Relaxed surfaces of InSn2Sb (I-42d)

Miller indices refer to the conventional cell with roughly a = 6.7 Å, c = 13.3 Å. A slab's termination, or an adsorbate's site, needn't be the most stable one. Unless it was free, the lattice is the bulk crystal's, which may come from another functional.

A (001) slab with C added as an adsorbate (CIn4Sb4Sn8), relaxed in RPBE with the first 10 atoms held:
17
Lattice="6.769 0 0 0 6.769 0 0 0 26.1714" pbc="T T F"
Sb 6.234 2.98 5.811
In 4.136 0.924 6.502
Sn 1.495 1.902 7.575
Sn 5.042 5.041 7.567
Sb 0 0 9.3
In 3.384 3.384 9.3
Sn 5.077 1.728 10.991
Sn 1.692 5.041 10.991
Sb 3.384 0 12.681
In 0 3.384 12.681
Sn 1.779 1.821 14.406
Sn 5.367 5.326 14.406
Sb 3.171 4.014 15.783
C 1.231 0.913 16.361
In 5.673 1.258 16.382
Sn 0.79 5.497 16.676
Sn 2.827 1.708 17.709

A (001) slab with C added as an adsorbate (CIn4Sb4Sn8), relaxed in RPBE with the first 10 atoms held:
17
Lattice="6.769 0 0 0 6.769 0 0 0 26.1714" pbc="T T F"
Sn 3.969 1.815 5.704
Sn 1.922 6.565 6.767
In 5.912 0.397 7.412
Sb 3.035 3.827 7.734
Sn 1.656 1.692 9.3
Sn 5.112 5.077 9.3
Sb 3.384 0 10.991
In 0 3.384 10.991
Sn 5.077 1.728 12.681
Sn 1.692 5.041 12.681
Sb 6.603 6.614 14.28
In 3.831 3.872 14.413
C 5.235 5.318 15.501
Sn 1.507 1.668 15.992
In 4.136 0.309 16.541
Sn 0.039 4.494 16.936
Sb 6.153 1.816 18.034
